Relaxed structures: I41md TaAs(103) on I4/mcm Ta2B(211)

4 cells of TaAs(103) on 3 of Ta2B(211), with [3-3-1] along [1-31]; the film is strained by +4.5% and −4.8% in the plane and +0.2% along its normal. The learned potential PET-MAD placed the film on the substrate, for up to three pairs of terminations. DFT then relaxed up to 6 Å on each side of the interface, with the rest of the substrate held and the rest of the film rigid, and the same atoms of each slab alone.

The interface (40 As, 36 B and 112 Ta atoms), relaxed in r2SCAN+rVV10:
188
Lattice="-5.7634 7.4747 0 -8.4806 -7.4747 0 0 0 38.4" pbc="T T F"
B -7.62 -4.174 6.707
B -8.636 3.3 6.707
B -3.888 3.3 6.707
Ta -9.951 -0.455 6.801
Ta -5.203 -0.455 6.801
Ta -6.219 7.02 6.801
Ta -10.027 -3.666 6.889
Ta -5.279 -3.666 6.889
Ta -6.295 3.808 6.889
Ta -12.198 1.263 7.053
Ta -7.45 1.263 7.053
Ta -2.702 1.263 7.053
Ta -12.351 -1.814 7.307
Ta -7.603 -1.814 7.307
Ta -2.855 -1.814 7.307
B -8.678 -5.534 7.371
B -9.693 1.941 7.371
B -4.945 1.941 7.371
B -11.276 -0.259 8.814
B -6.528 -0.259 8.814
B -1.78 -0.259 8.814
Ta -7.645 -4.033 8.999
Ta -8.661 3.442 8.999
Ta -3.912 3.442 8.999
Ta -13.588 0.337 9.217
Ta -8.84 0.337 9.217
Ta -4.091 0.337 9.217
Ta -9.953 -2.25 9.251
Ta -5.205 -2.25 9.251
Ta -6.22 5.224 9.251
Ta -10.059 -5.319 9.571
Ta -11.074 2.156 9.571
Ta -6.326 2.156 9.571
B -12.264 -1.641 9.716
B -7.516 -1.641 9.716
B -2.768 -1.641 9.716
B -8.958 -3.681 11.045
B -4.21 -3.681 11.045
B -5.225 3.794 11.045
Ta -11.17 -0.111 11.202
Ta -6.422 -0.111 11.202
Ta -1.674 -0.111 11.202
Ta -7.744 -5.696 11.537
Ta -11.248 -3.206 11.535
Ta -6.5 -3.206 11.535
Ta -8.759 1.778 11.537
Ta -4.011 1.778 11.537
Ta -7.515 4.269 11.535
Ta -8.835 -1.298 11.916
Ta -4.087 -1.298 11.916
Ta -5.102 6.177 11.916
B -10.118 -5.326 12.106
B -11.133 2.149 12.106
B -6.386 2.149 12.106
B -12.378 0.399 13.245
B -7.63 0.399 13.245
B -2.882 0.399 13.245
Ta -8.913 -3.63 13.435
Ta -4.165 -3.63 13.435
Ta -5.181 3.845 13.435
Ta -8.979 -6.678 13.805
Ta -11.21 -1.723 13.811
Ta -6.469 -1.722 13.821
Ta -9.992 0.785 13.81
Ta -5.251 0.792 13.821
Ta -7.474 5.749 13.814
Ta -6.583 -4.797 14.171
Ta -7.591 2.663 14.184
Ta -2.851 2.673 14.166
B -8.789 -1.264 14.342
B -4.049 -1.269 14.317
B -5.046 6.222 14.304
B -10.207 -3.229 15.604
B -5.435 -3.219 15.588
Ta -12.389 0.399 15.714
Ta -2.904 0.388 15.711
B -6.478 4.226 15.671
Ta -7.657 0.396 15.8
Ta -8.95 -5.235 16.126
Ta -7.756 -2.718 16.118
Ta -9.949 2.213 16.093
Ta -8.78 4.775 16.067
Ta -4.05 4.768 16.068
Ta -5.22 2.206 16.155
Ta -6.336 6.637 16.345
Ta -10.086 -0.864 16.415
Ta -5.322 -0.849 16.393
B -6.507 -4.735 16.61
B -7.484 2.803 16.579
B -2.779 2.767 16.556
B -7.966 -6.714 17.789
B -4.203 0.702 17.778
B -9.011 0.645 17.863
Ta -10.173 -3.152 17.977
Ta -5.313 -3.164 17.972
Ta -6.41 4.408 18.133
Ta -12.489 -1.169 18.31
Ta -2.916 -1.179 18.294
Ta -7.663 -1.294 18.379
Ta -11.263 1.292 18.434
Ta -1.8 1.318 18.493
B -5.149 -0.725 18.642
Ta -8.77 2.917 18.602
Ta -4.102 2.997 18.61
B -6.311 6.816 18.575
B -10.076 -0.686 18.746
Ta -6.473 1.223 18.711
Ta -7.791 -4.506 18.797
As -6.262 -2.693 20.326
As -8.228 4.808 20.331
As -9.373 -2.68 20.357
As -4.633 4.86 20.353
As -9.37 -5.761 20.84
As -4.603 1.622 20.817
Ta -6.494 6.595 20.811
Ta -11.293 -0.884 20.886
Ta -4.4 -0.937 20.862
As -11.793 1.693 20.876
As -8.15 1.667 20.859
Ta -7.88 -0.82 21.108
Ta -2.817 3.435 21.53
Ta -6.395 3.432 21.59
Ta -10.009 3.472 21.57
Ta -7.753 -4.044 21.853
As -2.557 -0.457 22.725
As -13.239 -0.482 22.759
As -6.089 -0.454 22.862
As -9.698 -0.437 22.881
Ta -4.369 1.326 23.444
Ta -9.305 -6.17 23.459
As -9.637 -3.608 23.535
As -5.931 -3.599 23.544
Ta -11.545 1.319 23.465
Ta -7.939 1.339 23.487
As -8.207 3.867 23.47
As -4.63 3.853 23.468
Ta -11.437 -1.805 24.17
Ta -7.844 -1.83 24.191
Ta -4.252 -1.797 24.172
Ta -6.489 5.661 24.154
As -7.551 -5.757 25.377
As -9.754 1.718 25.377
As -6.193 1.718 25.377
As -2.632 1.718 25.377
Ta -9.409 -3.981 26.064
Ta -5.848 -3.981 26.064
As -9.642 -1.429 26.066
As -6.081 -1.429 26.066
As -2.52 -1.429 26.066
Ta -8.05 3.494 26.064
Ta -4.489 3.494 26.064
As -4.723 6.046 26.066
Ta -11.499 0.367 26.736
Ta -7.938 0.367 26.736
Ta -4.377 0.367 26.736
Ta -0.816 0.367 26.736
As -11.216 -3.586 27.98
As -7.655 -3.586 27.98
As -4.094 -3.586 27.98
As -6.296 3.889 27.98
As -7.542 -6.646 28.583
As -9.744 0.829 28.583
As -6.183 0.829 28.583
As -2.622 0.829 28.583
Ta -9.499 -1.771 28.668
Ta -5.938 -1.771 28.668
Ta -2.377 -1.771 28.668
Ta -4.58 5.703 28.668
Ta -9.396 -4.858 29.521
Ta -5.835 -4.858 29.521
Ta -8.038 2.617 29.521
Ta -4.477 2.617 29.521
As -11.301 -1.183 30.576
As -7.74 -1.183 30.576
As -4.179 -1.183 30.576
As -6.381 6.291 30.576
Ta -13.109 0.529 31.024
Ta -9.548 0.529 31.024
Ta -5.987 0.529 31.024
Ta -2.426 0.529 31.024
Ta -9.489 -2.797 31.349
Ta -5.928 -2.797 31.349
Ta -8.131 4.678 31.349
Ta -4.57 4.678 31.349
As -7.71 -4.605 31.738
As -9.913 2.87 31.738
As -6.352 2.869 31.738
As -2.791 2.869 31.738

The strained slab of I41md TaAs(103) alone (40 As and 40 Ta atoms), relaxed in r2SCAN+rVV10:
80
Lattice="-5.7634 7.4747 0 -8.4806 -7.4747 0 0 0 25.6" pbc="T T F"
As -9.572 -2.517 6.976
As -6.011 -2.517 6.976
As -8.213 4.958 6.976
As -4.652 4.958 6.975
As -9.449 -5.805 7.622
As -11.652 1.67 7.622
As -8.09 1.67 7.622
As -4.529 1.67 7.622
Ta -11.389 -0.899 7.915
Ta -7.828 -0.899 7.915
Ta -4.267 -0.899 7.915
Ta -6.469 6.576 7.915
Ta -7.737 -3.972 8.4
Ta -9.939 3.502 8.401
Ta -6.378 3.502 8.4
Ta -2.817 3.502 8.401
As -13.198 -0.407 9.695
As -9.637 -0.407 9.695
As -6.076 -0.407 9.695
As -2.515 -0.407 9.695
Ta -9.271 -6.112 10.282
As -9.531 -3.582 10.282
As -5.97 -3.582 10.282
Ta -11.473 1.363 10.282
Ta -7.912 1.363 10.282
Ta -4.351 1.363 10.282
As -8.173 3.893 10.282
As -4.612 3.893 10.282
Ta -11.375 -1.795 10.975
Ta -7.814 -1.795 10.975
Ta -4.253 -1.795 10.975
Ta -6.455 5.679 10.975
As -7.517 -5.714 12.183
As -9.72 1.76 12.183
As -6.159 1.76 12.183
As -2.598 1.76 12.183
Ta -9.375 -3.938 12.871
Ta -5.814 -3.938 12.871
As -13.169 -1.386 12.872
As -9.608 -1.386 12.872
As -6.047 -1.386 12.872
As -2.486 -1.386 12.872
Ta -8.017 3.536 12.871
Ta -4.455 3.536 12.871
Ta -11.465 0.41 13.542
Ta -7.904 0.41 13.542
Ta -4.343 0.41 13.542
Ta -0.782 0.41 13.542
As -11.182 -3.543 14.786
As -7.621 -3.543 14.786
As -4.06 -3.543 14.786
As -6.263 3.932 14.786
As -7.508 -6.603 15.389
As -9.71 0.872 15.389
As -6.149 0.872 15.389
As -2.588 0.872 15.389
Ta -9.465 -1.729 15.474
Ta -5.904 -1.729 15.474
Ta -2.343 -1.729 15.474
Ta -4.546 5.746 15.474
Ta -9.363 -4.815 16.328
Ta -5.801 -4.815 16.328
Ta -8.004 2.66 16.328
Ta -4.443 2.66 16.328
As -11.267 -1.141 17.383
As -7.706 -1.141 17.383
As -4.145 -1.141 17.383
As -6.347 6.334 17.383
Ta -13.075 0.572 17.831
Ta -9.514 0.572 17.831
Ta -5.953 0.572 17.831
Ta -2.392 0.572 17.831
Ta -9.456 -2.754 18.155
Ta -5.895 -2.754 18.155
Ta -8.097 4.721 18.155
Ta -4.536 4.721 18.155
As -7.677 -4.562 18.544
As -9.879 2.912 18.544
As -6.318 2.912 18.544
As -2.757 2.912 18.544
